Relaxed surfaces of Cu3Nb2O8 (P-1)

Miller indices refer to the conventional cell with roughly a = 5.3 Å, b = 5.5 Å, c = 6.2 Å, alpha = 73.5°, beta = 81.8°, gamma = 66.7°. A slab's termination, or an adsorbate's site, needn't be the most stable one. Unless it was free, the lattice is the bulk crystal's, which may come from another functional.

A (001) slab with F added as an adsorbate (24 Cu, 1 F, 16 Nb and 64 O atoms, net moment 1 μB), relaxed in r2SCAN with the first 54 atoms held:
105
Lattice="5.2996 8.913 0 -6.3348 8.913 0 0 0 26.3307" pbc="T T F"
O -3.918 11.432 6.616
O 1.899 11.432 6.616
O -0.6 6.96 6.755
O -1.117 15.873 6.755
O -2.385 8.988 6.929
O 3.432 8.988 6.929
O 1.196 4.69 7.093
O 0.678 13.603 7.093
Cu -2.715 4.117 7.222
Cu -3.233 13.03 7.222
Cu 0.723 2.722 7.411
Cu 0.205 11.635 7.411
Cu -2.314 7.198 7.527
Cu 3.504 7.198 7.527
Nb 0.335 6.068 8.03
Nb -2.955 10.309 7.961
Nb 2.862 10.309 7.961
Nb -0.183 14.981 8.03
O -1.081 2.816 8.05
O -1.599 11.729 8.05
O -1.854 5.439 8.244
O -2.371 14.352 8.244
O -4.961 9.922 8.276
O 0.856 9.922 8.276
O -4.04 7.219 8.454
O 1.777 7.219 8.454
O -0.55 7.619 9.596
O -3.723 12.157 9.617
O 2.094 12.157 9.617
O -1.067 16.532 9.596
O 0.175 4.869 9.699
O -2.903 9.391 9.703
O 2.914 9.391 9.703
O -0.342 13.782 9.699
Nb -4.932 8.807 9.882
Nb 0.885 8.807 9.882
Nb -1.764 4.384 10.008
Nb -2.281 13.297 10.008
Cu 0.901 3.21 10.478
Cu -2.244 7.7 10.517
Cu 3.573 7.7 10.517
Cu 0.383 12.123 10.478
O 0.721 1.27 10.939
O 0.203 10.183 10.939
O -2.425 5.766 11.02
O 3.392 5.766 11.02
O -0.876 3.251 11.327
O -4.025 7.771 11.327
O 1.792 7.771 11.327
O -1.393 12.164 11.327
Cu -0.942 1.434 11.906
Cu -4.127 5.969 11.924
Cu 1.69 5.969 11.924
Cu -1.46 10.347 11.906
O 1.645 4.149 12.51
O 4.243 8.547 12.49
O -1.551 8.554 12.455
O 1.098 13.024 12.507
O 0.019 6.12 12.831
O -3.153 10.553 12.828
O 2.685 10.598 12.928
O -0.502 15.032 12.856
Cu -0.137 4.202 13.335
Cu -3.334 8.621 13.298
Cu 2.478 8.627 13.301
Cu -0.675 13.106 13.401
Nb -3.813 11.933 13.839
Nb -0.636 7.51 13.901
Nb 1.98 12.005 13.904
Nb -1.162 16.41 13.914
O -2.636 6.934 14.02
O 0.575 2.579 14.16
O -1.822 4.153 14.211
O 3.171 6.909 14.156
O -5.062 8.714 14.216
O 0.795 8.702 14.195
O 0.011 11.477 14.296
O -2.394 13.101 14.258
O -1.559 9.031 15.295
O 1.267 13.693 15.3
O 4.201 9.156 15.362
O -0.593 6.371 15.49
O -1.08 15.329 15.536
O -3.787 10.902 15.597
O 2.083 10.863 15.737
Nb 0.375 1.389 15.819
Nb -2.613 5.988 15.765
Nb -0.181 10.223 15.848
O 1.87 4.626 15.93
Nb 3.276 5.983 15.897
Cu 2.532 9.136 16.244
Cu -3.307 9.107 16.252
Cu -0.006 4.676 16.429
Cu -0.211 13.803 16.487
Cu -2.861 12.186 16.662
O -0.546 2.709 16.775
O -3.279 7.299 16.764
O 2.767 7.428 16.861
O -1.286 11.156 16.921
O 0.904 9.193 17.009
Cu 2.816 12.141 16.977
O -5.029 9.37 17.056
O -1.717 4.919 17.179
O -2.017 13.775 17.162
F 1.02 12.652 17.578

A (001) slab with F added as an adsorbate (24 Cu, 1 F, 16 Nb and 64 O atoms, net moment 1 μB), relaxed in r2SCAN with the first 54 atoms held:
105
Lattice="5.2996 8.913 0 -6.3348 8.913 0 0 0 26.3307" pbc="T T F"
O -3.918 11.432 6.616
O 1.899 11.432 6.616
O -0.6 6.96 6.755
O -1.117 15.873 6.755
O -2.385 8.988 6.929
O 3.432 8.988 6.929
O 1.196 4.69 7.093
O 0.678 13.603 7.093
Cu -2.715 4.117 7.222
Cu -3.233 13.03 7.222
Cu 0.723 2.722 7.411
Cu 0.205 11.635 7.411
Cu -2.314 7.198 7.527
Cu 3.504 7.198 7.527
Nb 0.335 6.068 8.03
Nb -2.955 10.309 7.961
Nb 2.862 10.309 7.961
Nb -0.183 14.981 8.03
O -1.081 2.816 8.05
O -1.599 11.729 8.05
O -1.854 5.439 8.244
O -2.371 14.352 8.244
O -4.961 9.922 8.276
O 0.856 9.922 8.276
O -4.04 7.219 8.454
O 1.777 7.219 8.454
O -0.55 7.619 9.596
O -3.723 12.157 9.617
O 2.094 12.157 9.617
O -1.067 16.532 9.596
O 0.175 4.869 9.699
O -2.903 9.391 9.703
O 2.914 9.391 9.703
O -0.342 13.782 9.699
Nb -4.932 8.807 9.882
Nb 0.885 8.807 9.882
Nb -1.764 4.384 10.008
Nb -2.281 13.297 10.008
Cu 0.901 3.21 10.478
Cu -2.244 7.7 10.517
Cu 3.573 7.7 10.517
Cu 0.383 12.123 10.478
O 0.721 1.27 10.939
O 0.203 10.183 10.939
O -2.425 5.766 11.02
O 3.392 5.766 11.02
O -0.876 3.251 11.327
O -4.025 7.771 11.327
O 1.792 7.771 11.327
O -1.393 12.164 11.327
Cu -0.942 1.434 11.906
Cu -4.127 5.969 11.924
Cu 1.69 5.969 11.924
Cu -1.46 10.347 11.906
O -1.548 8.553 12.441
O 1.631 4.14 12.515
O 4.236 8.552 12.506
O 1.107 13.034 12.513
O 0.015 6.111 12.814
O -0.507 15.039 12.847
O -3.144 10.576 12.851
O 2.684 10.594 12.925
Cu -0.161 4.187 13.334
Cu -3.332 8.614 13.258
Cu 2.478 8.642 13.345
Cu -0.656 13.11 13.384
Nb -3.815 11.963 13.839
Nb -0.63 7.502 13.883
Nb 1.976 11.983 13.934
Nb -1.162 16.407 13.917
O -2.607 6.928 14.016
O 0.563 2.535 14.165
O -1.823 4.174 14.245
O 3.157 6.917 14.156
O -5.031 8.691 14.18
O 0.763 8.723 14.22
O -2.381 13.092 14.218
O 0.02 11.515 14.303
O -1.613 9.054 15.287
O 1.278 13.761 15.316
O 4.273 9.121 15.379
O -0.553 6.357 15.468
O -1.095 15.324 15.539
O -3.734 10.835 15.617
O 2.05 10.903 15.695
Nb 0.38 1.365 15.778
O 1.876 4.518 15.826
Nb -2.567 5.987 15.757
Nb 3.264 5.944 15.886
Nb -0.152 10.221 15.896
Cu -3.277 9.118 16.177
Cu 2.532 9.086 16.303
Cu 0.016 4.634 16.397
Cu -0.212 13.809 16.481
O -3.158 7.4 16.737
Cu -2.831 12.144 16.659
O -0.503 2.675 16.773
O 2.711 7.286 16.901
O -4.906 9.27 16.971
O -1.294 11.125 16.972
Cu 2.812 12.13 16.961
O 0.817 9.22 17.062
O -2.013 13.736 17.149
O -1.694 4.91 17.156
F 1.019 12.656 17.567

A (001) slab (24 Cu, 16 Nb and 64 O atoms), relaxed in r2SCAN with the first 54 atoms held:
104
Lattice="5.2996 8.913 0 -6.3348 8.913 0 0 0 26.3307" pbc="T T F"
O -3.918 11.432 6.616
O 1.899 11.432 6.616
O -0.6 6.96 6.755
O -1.117 15.873 6.755
O -2.385 8.988 6.929
O 3.432 8.988 6.929
O 1.196 4.69 7.093
O 0.678 13.603 7.093
Cu -2.715 4.117 7.222
Cu -3.233 13.03 7.222
Cu 0.723 2.722 7.411
Cu 0.205 11.635 7.411
Cu -2.314 7.198 7.527
Cu 3.504 7.198 7.527
Nb 0.335 6.068 8.03
Nb -2.955 10.309 7.961
Nb 2.862 10.309 7.961
Nb -0.183 14.981 8.03
O -1.081 2.816 8.05
O -1.599 11.729 8.05
O -1.854 5.439 8.244
O -2.371 14.352 8.244
O -4.961 9.922 8.276
O 0.856 9.922 8.276
O -4.04 7.219 8.454
O 1.777 7.219 8.454
O -0.55 7.619 9.596
O -3.723 12.157 9.617
O 2.094 12.157 9.617
O -1.067 16.532 9.596
O 0.175 4.869 9.699
O -2.903 9.391 9.703
O 2.914 9.391 9.703
O -0.342 13.782 9.699
Nb -4.932 8.807 9.882
Nb 0.885 8.807 9.882
Nb -1.764 4.384 10.008
Nb -2.281 13.297 10.008
Cu 0.901 3.21 10.478
Cu -2.244 7.7 10.517
Cu 3.573 7.7 10.517
Cu 0.383 12.123 10.478
O 0.721 1.27 10.939
O 0.203 10.183 10.939
O -2.425 5.766 11.02
O 3.392 5.766 11.02
O -0.876 3.251 11.327
O -4.025 7.771 11.327
O 1.792 7.771 11.327
O -1.393 12.164 11.327
Cu -0.942 1.434 11.906
Cu -4.127 5.969 11.924
Cu 1.69 5.969 11.924
Cu -1.46 10.347 11.906
O 1.624 4.152 12.503
O -1.563 8.543 12.501
O 4.256 8.544 12.503
O 1.107 13.067 12.507
O -3.164 10.548 12.808
O 2.658 10.552 12.816
O 0.025 6.131 12.888
O -0.492 15.045 12.89
Cu -3.343 8.615 13.314
Cu 2.475 8.616 13.312
Cu -0.153 4.193 13.354
Cu -0.67 13.105 13.354
Nb -3.825 11.929 13.821
Nb 1.993 11.933 13.828
Nb -0.656 7.505 13.946
Nb -1.173 16.42 13.949
O 0.572 2.533 14.131
O -2.686 6.92 14.119
O 3.134 6.925 14.125
O 0.054 11.442 14.131
O -1.863 4.161 14.219
O -5.037 8.697 14.235
O 0.779 8.693 14.231
O -2.382 13.071 14.212
O -1.55 9.093 15.375
O 4.271 9.095 15.376
O -0.628 6.39 15.55
O -3.736 10.874 15.586
O 2.082 10.872 15.589
O -1.143 15.303 15.552
Nb 0.414 1.333 15.801
O 1.827 4.587 15.78
Nb -0.109 10.245 15.798
O 1.306 13.493 15.77
Nb -2.636 5.998 15.859
Nb 3.185 6.003 15.866
Cu -3.276 9.112 16.301
Cu 2.542 9.115 16.303
Cu 0.023 4.68 16.417
Cu -0.495 13.589 16.415
Cu -2.875 12.195 16.613
Cu 2.947 12.188 16.618
O -0.45 2.709 16.738
O -0.967 11.622 16.738
O -3.209 7.319 16.888
O 2.616 7.325 16.897
O 0.826 9.349 17.072
O -4.988 9.353 17.076
O -1.673 4.881 17.21
O -2.187 13.794 17.214
